Relaxed structures: amorphous In42Zn25Sn20Zr13 oxide

A learned potential made each cell by melting and quenching, and DFT then relaxed it at 0 K.

A cell of the glass, with its volume free (In16O60Sn8Zn10Zr5), relaxed in r2SCAN+rVV10:
99
Lattice="10.8501 0 0 0 10.8501 0 0 0 10.8501" pbc="T T T"
O 1.023 8.695 0.126
In 1.15 4.875 0.427
Zn 7.061 5.955 0.51
Zn 5.354 8.498 0.823
O 9.093 2.579 0.925
Zn 4.401 4.507 0.866
Sn 10.145 7.991 0.968
Zr 2.639 9.784 0.97
O 4.725 2.585 1.117
O 4.718 10.285 1.122
Sn 8.407 0.765 1.295
O 8.633 6.712 1.33
O 1.308 3.063 1.495
O 8.87 9.622 1.529
O 1.167 0.223 1.609
O 2.812 5.409 1.735
O 0.316 6.262 1.676
O 5.836 5.393 1.852
Zn 10.505 2.771 2.553
O 2.904 8.511 2.585
O 7.033 0.487 2.746
Zn 9.238 5.735 2.829
O 5.924 8.317 2.796
In 5.244 1.669 2.872
O 0.085 8.322 2.885
O 9.578 1.101 3.022
Zn 2.479 3.796 2.983
Zr 1.77 6.935 3.121
Zn 7.869 8.765 3.163
In 0.033 10.334 3.333
O 3.852 0.273 3.501
Sn 5.921 6.373 3.519
O 9.958 4.267 3.643
O 4.017 3.133 3.946
O 7.937 6.827 3.901
In 4.368 9.165 3.998
O 1.189 2.58 4.113
O 4.11 6.809 4.313
O 1.839 5.188 4.355
O 6.539 2.311 4.46
O 8.822 9.87 4.539
Sn 8.092 1.026 4.557
In 2.631 1.295 4.842
O 6.24 5.033 4.958
O 1.169 10.664 4.979
O 1.736 7.591 5.155
Zr 0.281 3.967 5.326
O 9.443 2.084 5.625
Sn 5.195 3.357 5.584
O 6.621 8.292 5.777
O 3.849 9.607 5.945
Zr 3.03 6.108 5.956
In 7.724 6.205 5.956
O 7.298 0.283 6.343
O 3.993 1.828 6.316
O 9.473 4.937 6.336
In 1.779 9.273 6.395
Sn 8.3 9.326 6.498
Zn 8.469 3.365 6.741
O 1.341 5.268 6.83
O 0.835 2.743 6.916
O 4.186 4.614 6.898
O 9.096 7.491 6.99
O 6.577 3.263 7.089
In 5.289 8.979 7.332
O 9.969 10.076 7.326
In 10.487 1.211 7.518
O 3.845 7.333 7.521
O 6.613 6.027 7.772
In 10.74 6.379 7.831
O 1.651 10.841 7.8
O 1.26 8.012 8.096
In 3.347 1.176 8.179
In 6.779 1.251 8.151
O 7.235 9.102 8.273
O 8.697 2.219 8.377
Zn 1.517 3.896 8.368
O 5.063 10.767 8.54
Sn 5.611 4.44 8.592
In 7.955 7.082 8.956
O 5.252 2.446 9.093
In 0.261 9.567 9.147
O 9.462 5.671 9.295
Sn 3.085 6.951 9.327
O 2.504 2.645 9.399
O 1.552 5.739 9.448
O 10.652 0.67 9.777
In 8.964 3.648 9.933
O 4.342 5.389 9.867
O 9.405 8.48 9.938
O 0.187 3.474 9.966
O 7.04 4.479 10.09
Zn 7.649 9.479 10.205
O 2.836 0.403 10.388
O 7.212 0.491 10.501
O 6.668 7.748 10.545
In 4.996 0.992 10.639
O 3.661 8.297 10.581
Zr 1.231 1.693 10.765

A cell of the glass, with its volume free (In16O60Sn8Zn10Zr5), relaxed in r2SCAN+rVV10:
99
Lattice="10.8348 0 0 0 10.8348 0 0 0 10.8348" pbc="T T T"
O 1.526 4.732 0.099
O 3.363 1.844 0.25
O 2.963 9.715 0.36
O 6.83 5.706 0.452
O 3.584 6.911 0.461
In 10.073 9.3 0.502
Sn 8.31 4.261 0.973
O 0.644 0.091 1.219
O 10.015 3.229 1.219
Zn 4.91 5.672 1.151
O 6.142 0.894 1.279
In 0.49 6.239 1.331
In 7.639 7.385 1.353
O 5.84 8.571 1.363
Zn 2.54 3.932 1.52
O 9.234 5.976 1.74
O 4.501 3.836 1.887
Sn 4.329 1.608 1.991
O 0.443 8.249 2.083
O 8.665 8.97 2.227
In 10.811 1.713 2.294
In 2.048 9.733 2.289
O 2.157 2.276 2.537
In 7.4 10.659 2.572
O 7.437 3.866 2.782
O 1.595 5.175 2.802
O 3.821 10.712 2.874
O 9.06 0.894 3.115
O 5.549 6.213 3.082
In 5.009 8.286 3.286
O 2.946 8.23 3.495
Sn 5.535 4.128 3.685
O 5.159 2.08 3.759
In 10.141 8.536 3.834
O 6.223 9.747 4.069
O 10.685 2.677 4.23
O 0.855 10.146 4.201
In 1.917 3.299 4.335
In 2.535 6.28 4.268
In 8.705 3.528 4.398
Zn 4.724 0.398 4.685
O 3.811 4.539 4.668
O 0.644 7.334 4.978
In 9.97 0.613 5.082
O 8.957 9.594 5.105
O 6.584 3.847 5.396
O 8.949 5.399 5.406
Sn 2.117 9.065 5.441
O 8.434 1.94 5.679
O 1.622 4.938 5.724
O 3.462 7.465 5.8
O 2.428 2.082 5.869
Zn 7.204 9.72 5.869
O 3.629 10.241 5.904
O 6.04 0.512 6.302
Zr 10.715 5.706 6.337
Zn 7.221 5.475 6.467
Zn 3.518 4.638 6.665
Sn 6.906 2.204 6.905
O 10.76 0.887 6.982
O 5.985 8.616 7.051
O 1.132 9.182 7.11
O 10.665 3.865 7.347
O 5.241 5.556 7.292
Zr 1.338 2.344 7.451
Sn 4.421 7.385 7.554
O 7.329 3.969 7.829
O 8.455 9.712 7.822
In 4.537 10.68 7.777
O 10.69 6.902 7.872
O 2.678 3.801 8.193
O 7.752 6.542 8.191
O 2.657 6.58 8.26
O 8.308 1.658 8.428
Zn 9.135 3.461 8.441
O 2.854 1.016 8.485
O 5.61 1.737 8.538
Zr 9.75 0.181 8.608
Zr 1.327 8.115 8.715
Sn 7.199 8.481 8.744
O 3.544 8.928 8.682
In 4 2.719 9.34
Zr 6.441 5.124 9.291
O 0.421 1.876 9.44
Zn 9.508 6.577 9.412
O 5.583 7.259 9.408
O 0.401 9.874 9.554
O 5.916 9.966 9.586
Zn 2.882 5.562 9.839
O 4.622 4.618 9.947
O 9.339 4.716 9.963
In 7.021 1.141 10.195
In 1.873 0.464 10.29
O 8.443 8.084 10.329
Zn 0.138 3.536 10.355
O 0.278 7.399 10.422
O 7.1 3.274 10.514
O 8.858 0.111 10.563
Sn 4.516 8.617 10.611

A cell of the glass, with its volume free (In18O63Sn8Zn10Zr5), relaxed in r2SCAN+rVV10:
104
Lattice="11.0338 0 0 0 11.0338 0 0 0 11.0338" pbc="T T T"
O 6.984 2.224 0.375
Sn 1.486 8.126 0.402
Zn 8.103 4.136 0.484
O 3.818 1.764 0.658
In 0.002 3.193 0.848
In 4.999 6.023 0.941
O 10.569 7.538 0.861
Sn 4.669 9.14 0.979
In 2.296 0.28 1.106
Sn 5.236 3.068 1.25
O 9.787 4.864 1.25
O 0.71 9.849 1.345
O 2.725 6.957 1.514
O 6.322 10.09 1.456
O 6.609 4.751 1.613
O 9.057 10.363 1.641
In 7.579 0.839 1.86
O 4.052 4.611 2.1
O 9.625 1.844 2.175
O 5.36 7.726 2.309
O 1.362 3.682 2.353
O 3.469 10.039 2.352
In 9.741 6.419 2.648
O 6.253 2.422 2.907
Sn 2.269 5.423 2.867
Zr 10.626 10.81 2.933
O 1.458 0.736 3.042
O 8.395 7.891 3.17
Zr 6.798 9.007 3.386
O 0.582 6.414 3.505
In 6.795 4.356 3.736
O 7.238 10.954 3.806
O 4.014 1.497 3.911
O 8.841 4.845 3.883
In 2.054 2.537 3.99
In 9.441 2.68 4.061
O 10.721 9.161 4.095
Zn 4.58 7.37 4.16
Sn 3.415 10.687 4.258
O 6.143 6.157 4.435
O 2.993 4.315 4.451
O 2.798 6.901 4.508
O 4.916 9.305 4.497
O 10.175 0.74 4.663
O 0.098 3.564 4.817
In 6.049 1.294 4.924
Zr 1.051 7.902 5.046
O 7.565 2.759 5.13
Zn 9.051 8.572 5.118
O 1.952 9.847 5.288
Zn 9.975 5.244 5.462
O 7.125 8.48 5.536
O 10.239 7.096 5.697
O 1.794 1.823 5.977
O 4.527 0.281 6.137
In 3.368 5.371 6.137
In 0.316 0.079 6.281
Sn 6.516 6.392 6.411
O 5.465 4.501 6.48
O 4.676 7.244 6.487
In 5.358 9.435 6.659
Sn 0.442 3.199 6.772
O 1.301 5.086 6.81
O 9.767 9.621 6.88
O 7.342 0.62 6.96
Zn 8.349 2.348 6.954
O 9.576 4.048 6.957
O 1.187 8.012 7.116
Zn 3.166 1.191 7.293
O 10.253 1.579 7.391
O 8.217 6.52 7.454
In 10.212 7.668 7.801
O 1.553 0.244 8.05
Sn 8.268 10.29 8.056
O 3.984 9.184 8.231
O 3.481 5.214 8.281
O 6.661 9.132 8.287
O 4.072 2.383 8.524
O 7.285 3.225 8.512
Zr 5.373 3.946 8.492
O 5.919 6.058 8.535
In 2.011 9.363 8.545
O 1.221 3.157 8.619
Zn 8.793 4.754 8.583
In 4.178 7.212 8.788
Zr 1.489 5.308 8.961
O 10.61 5.985 8.968
Zn 10.956 1.578 9.262
In 7.24 7.383 9.434
O 8.944 8.567 9.381
O 9.025 0.242 9.654
Zn 8.094 1.972 9.819
O 2.272 7.114 9.76
O 0.464 9.01 9.831
In 2.766 2.778 10.161
O 9.671 3.068 10.212
O 8.115 5.676 10.245
O 4.867 4.213 10.556
O 5.324 7.65 10.662
O 1.588 4.441 10.771
Zn 9.958 6.118 10.767
O 1.09 1.528 10.911
O 3.031 9.545 10.905
In 9.877 9.622 10.965

A cell of the glass, with its volume free (In16O60Sn8Zn10Zr5), relaxed in r2SCAN+rVV10:
99
Lattice="10.991 0 0 0 10.991 0 0 0 10.991" pbc="T T T"
Zn 0.608 0.334 0.256
O 10.636 5.033 0.339
O 9.526 7.174 0.365
Zn 9.435 9.05 0.497
O 1.816 6.875 0.587
O 2.9 3.899 0.786
O 4.61 6.743 0.834
O 7.478 9.077 0.798
O 0.155 2.273 0.851
In 8.517 5.194 0.999
Zn 6.288 7.642 0.95
In 9.007 1.731 1.297
O 3.936 1.405 1.359
O 5.764 3.528 1.375
O 7.003 0.885 1.589
O 3.538 9.242 1.582
Zr 0.194 6.758 1.841
O 6.928 6.089 2.043
O 10.797 8.703 2.031
O 1.328 0.455 2.082
In 1.743 2.751 2.192
O 8.631 3.535 2.251
O 9.373 0.012 2.431
Sn 7.526 10.187 2.467
Zn 5.667 1.743 2.58
In 3.769 7.406 2.62
Zr 3.203 10.907 2.619
Sn 5.755 4.665 3.025
O 9.538 6.225 3.036
O 0.783 4.374 3.176
O 6.446 8.522 3.17
O 1.739 7.165 3.312
O 3.957 5.411 3.376
In 0.073 10.275 3.401
O 4.801 0.247 3.893
In 9.756 4.282 3.854
In 7.745 6.995 3.915
O 2.64 1.959 3.966
O 5.66 2.954 4.106
O 2.055 9.987 4.129
Zn 2.156 5.274 4.197
O 7.009 5.161 4.539
O 7.575 10.513 4.459
O 4.127 8.172 4.556
In 5.656 9.597 4.859
O 10.692 0.589 5.048
Zn 4.354 1.883 5.066
Sn 2.176 8.244 5.109
O 9.014 2.902 5.209
Zn 1.54 1.456 5.479
O 0.173 8.586 5.506
In 8.631 0.845 5.69
Zn 7.009 3.473 5.662
O 8.265 7.895 5.707
O 10.074 5.291 5.759
O 1.831 6.303 5.796
O 6.68 1.526 6.28
Zr 10.035 7.143 6.444
Zn 0.188 10.261 6.554
O 1.444 3.159 6.67
O 1.862 0.082 6.811
In 10.365 3.478 6.831
O 5.779 9.849 6.88
O 4.168 2.016 6.984
O 2.792 8.378 7.071
O 9.429 10.354 7.328
O 7.03 4.354 7.444
O 3.929 5.19 7.362
O 8.913 2.074 7.662
In 7.619 8.971 7.697
Zr 2.253 6.49 7.769
Sn 5.785 0.851 7.939
Sn 3.074 3.456 7.883
O 0.324 6.817 8.105
O 8.911 7.45 8.161
In 4.41 8.865 8.283
In 5.831 5.657 8.497
O 6.071 7.67 8.542
O 9.92 4.267 8.715
In 2.256 0.45 8.761
O 7.378 10.82 8.817
Sn 9.334 0.602 9.017
Sn 7.894 3.407 8.98
O 4.333 10.816 8.953
O 0.297 1.465 9.096
O 1.918 4.781 9.185
O 6.057 2.34 9.367
O 3.283 7.341 9.429
O 3.01 2.287 9.513
In 9.854 6.231 9.547
O 4.657 4.602 9.888
O 7.678 5.142 10.039
In 0.377 3.409 10.115
O 1.677 10.101 10.198
O 8.78 2.212 10.294
O 9.801 10.71 10.725
Sn 3.201 5.662 10.789
Zr 4.605 2.738 10.92
Zn 2.533 8.641 10.963

A cell of the glass, with its volume free (In16O59Sn8Zn9Zr5), relaxed in r2SCAN+rVV10:
97
Lattice="10.6175 0 0 0 10.6175 0 0 0 10.6175" pbc="T T T"
O 3.639 3.206 0.119
O 6.882 0.884 0.218
O 6.627 3.634 0.298
Zr 0.26 1.181 0.526
O 3.675 5.938 0.493
O 6.486 6.241 0.596
O 2.007 7.98 1.063
O 4.613 8.919 1.11
Sn 0.134 7.193 1.166
O 1.204 2.938 1.406
O 9.124 5.91 1.37
O 9.245 0.974 1.561
O 2.126 0.423 1.678
O 4.933 1.526 1.682
O 7.48 8.779 1.817
Zr 7.344 2.285 1.896
In 4.703 7.013 1.867
Sn 3.088 2.315 2.029
In 5.881 10.244 1.974
Zn 10.526 4.269 2.091
Zn 7.662 6.951 2.439
O 10.555 8.645 2.59
O 8.883 3.449 2.755
O 3.545 4.174 2.82
O 0.718 5.925 2.881
In 1.979 9.16 2.944
In 8.94 9.941 2.885
O 6.223 3.479 3.157
O 7.252 0.803 3.282
O 5.939 6.578 3.546
O 3.391 7.519 3.531
In 2.64 5.586 3.95
O 4.977 9.988 3.947
O 3.072 1.83 3.998
O 10.184 0.535 4.132
O 8.524 6.411 4.123
Zn 4.62 3.184 4.267
In 7.175 4.819 4.347
In 9.598 2.446 4.547
O 7.838 9.293 4.689
O 0.369 4.039 4.788
Zr 10.446 6.094 4.846
In 5.158 8.056 4.889
O 2.2 9.692 5.013
Sn 3.705 0.469 5.332
O 10.455 8.187 5.319
In 6.684 0.242 5.359
O 7.95 3.171 5.484
O 5.355 1.879 5.615
O 3.409 4.265 5.647
O 1.635 6.311 5.699
In 0.189 10.342 5.885
Sn 8.558 8.036 6.041
In 1.593 3.28 6.322
O 6.131 4.75 6.288
O 4.897 9.766 6.441
O 4.058 7.127 6.473
O 6.688 7.552 6.518
O 10.441 1.829 6.566
O 9.189 6.113 6.585
O 2.698 1.578 6.677
In 2.138 8.034 6.851
Sn 6.674 2.833 7.053
Sn 4.332 5.226 7.148
O 7.268 0.944 7.324
O 9.187 9.425 7.345
Zn 7.351 5.851 7.563
O 1.3 9.906 7.574
O 0.487 4.128 7.982
In 5.255 8.383 8.084
O 8.127 3.545 8.342
Zn 10.29 5.895 8.297
Zn 2.361 0.782 8.369
Sn 9.86 2.481 8.421
O 0.758 7.468 8.38
O 5.252 3.292 8.459
O 5.57 6.075 8.587
O 3.109 5.065 8.713
O 3.314 8.245 8.857
Sn 10.433 9.234 8.923
Zn 7.622 0.109 9.117
O 8.475 6.142 9.143
O 6.799 9.008 9.216
O 9.531 0.638 9.314
O 1.156 2.018 9.328
O 3.926 0.336 9.358
Zn 2.385 6.771 9.764
In 1.753 3.927 9.959
In 5.144 1.792 10.08
Zr 5.033 4.884 10.192
O 1.013 10.096 10.255
O 9.671 3.208 10.469
Zr 8.317 4.738 10.491
O 0.771 5.706 10.464
Zn 7.595 7.868 10.491
O 9.566 8.279 10.477
In 3.014 9.558 10.591

A cell of the glass, with its volume free (In16O60Sn7Zn10Zr6), relaxed in r2SCAN+rVV10:
99
Lattice="10.9227 0 0 0 10.9227 0 0 0 10.9227" pbc="T T T"
O 4.089 1.44 0.07
O 1.371 1.622 0.519
O 9.545 0.814 0.629
Zn 4.427 7.92 0.551
O 9.349 6.154 0.747
In 2.665 5.345 0.781
Zn 7.574 5.504 0.842
In 10.595 8.061 0.787
Zr 5.324 0.031 1.107
O 6.397 2.412 1.249
O 9.606 3.347 1.171
O 4.196 3.897 1.301
O 1.242 9.544 1.325
Zn 2.828 2.343 1.68
Sn 10.773 4.88 1.763
O 0.953 6.627 1.806
O 7.293 10.882 1.832
In 8.422 1.85 2.075
O 3.758 6.853 2.074
O 5.248 9.18 2.167
O 1.721 4.025 2.392
O 6.444 5.61 2.437
O 9.63 8.763 2.531
O 4.044 0.932 2.6
Sn 5.747 3.734 2.659
Zn 0.046 10.431 2.689
In 2.09 7.952 3.121
Zr 5.426 7.419 3.281
O 9.466 0.582 3.428
Sn 8.079 9.971 3.433
O 9.778 5.136 3.485
O 7.297 8.09 3.483
O 7.504 3.01 3.655
In 9.186 7.192 3.968
Zn 2.605 4.501 4.084
O 1.056 9.496 4.101
O 4.541 3.954 4.177
O 3.95 8.691 4.329
In 4.44 10.707 4.274
O 6.585 0.042 4.543
O 2.378 6.441 4.585
Zr 8.684 4.217 5.027
O 8.984 9.279 5.124
O 5.446 6.717 5.236
Zn 7.326 1.636 5.314
O 8.115 6.021 5.426
O 10.723 7.192 5.36
O 1.759 4.019 5.748
Sn 0.069 9.137 5.841
Zn 0.866 5.74 5.887
O 3.635 0.505 5.99
In 5.293 4.639 6.031
In 3.545 7.488 6.046
O 7.109 3.394 6.237
O 10.016 3.61 6.287
O 0.487 0.202 6.385
O 8.715 1.073 6.572
Zn 6.955 6.984 6.57
O 1.895 8.78 6.79
O 4.208 3.106 6.926
In 8.1 10.017 6.898
O 3.691 5.65 7.112
Zr 10.425 1.862 7.291
Sn 2.248 0.029 7.373
O 6.193 10.658 7.373
In 5.114 1.434 7.495
Zr 2.503 3.921 7.611
O 9.854 9.063 7.552
O 6.295 5.502 7.714
O 7.039 8.402 7.841
O 1.617 2.041 7.91
O 1.248 5.681 7.94
O 4.085 8.091 8.076
In 7.621 4.043 8.531
O 3.858 0.112 8.592
O 8.737 5.85 8.689
In 2 7.753 8.765
Zr 5.342 9.52 8.908
O 6.301 2.44 8.968
O 9.785 3.343 9.013
In 4.786 6.064 9.033
O 10.306 0.847 9.063
O 1.519 9.932 9.108
Zn 10.483 9.807 9.18
In 10.628 5.453 9.33
O 3.717 4.179 9.535
In 7.993 7.542 9.506
O 0.257 7.456 9.808
O 5.96 7.636 10.156
O 6.429 10.623 10.246
O 3.194 6.792 10.29
O 6.487 4.721 10.397
O 9.1 9.018 10.42
Sn 5.16 3.102 10.505
Sn 10.577 2.233 10.588
O 0.788 4.445 10.84
O 4.079 9.684 10.791
In 2.329 10.813 10.808
Zn 8.191 10.64 10.874
